Relaxed structures: Pnna GeAsSe(001) on R-3c Ga2O3(01-12)

1 cell of GeAsSe(001) on 2 of Ga2O3(01-12), with [100] along [01-1-1]; the film is strained by +4.5% and −2.1% in the plane and −0.8% along its normal. The learned potential PET-MAD placed the film on the substrate, for up to three pairs of terminations. DFT then relaxed up to 6 Å on each side of the interface, with the rest of the substrate held and the rest of the film rigid, and the same atoms of each slab alone.

The strained slab of Pnna GeAsSe(001) alone (16 As, 16 Ge and 16 Se atoms), relaxed in r2SCAN+rVV10:
48
Lattice="0 5.3197 0 -9.971 0 0 0 0 34.56" pbc="T T F"
Se -0.359 1.685 6.795
Se -7.222 3.611 6.792
As -4.637 0.89 7.043
As -2.945 4.416 7.043
Ge -8.774 2.65 8.293
Ge -1.303 0.251 8.448
Ge -6.275 5.049 8.445
Ge -3.789 2.654 8.614
As -7.915 0.884 9.85
As -9.63 4.417 9.852
Se -2.212 1.711 10.105
Se -5.366 3.594 10.106
Se -5.354 0.921 12.7
Se -2.232 4.368 12.698
As -9.641 1.747 12.915
As -7.923 3.535 12.923
Ge -3.793 5.301 14.207
Ge -6.277 2.389 14.341
Ge -1.309 2.897 14.337
Ge -8.772 5.308 14.486
As -2.936 1.744 15.767
As -4.654 3.545 15.777
Se -7.217 0.949 15.995
Se -0.361 4.338 15.985
Se -0.365 1.69 18.564
Se -7.221 3.618 18.572
As -4.662 0.896 18.789
As -2.936 4.418 18.786
Ge -8.781 2.65 20.072
Ge -1.308 0.251 20.218
Ge -6.276 5.053 20.228
Ge -3.785 2.652 20.35
As -7.924 0.886 21.639
As -9.637 4.417 21.639
Se -2.232 1.71 21.866
Se -5.346 3.584 21.863
Se -5.363 0.939 24.455
Se -2.209 4.378 24.457
As -9.632 1.762 24.711
As -7.914 3.55 24.713
Ge -3.789 5.318 25.949
Ge -6.276 2.393 26.116
Ge -1.302 2.918 26.115
Ge -8.773 5.315 26.269
As -2.946 1.762 27.521
As -4.638 3.551 27.519
Se -7.221 0.957 27.768
Se -0.36 4.351 27.767
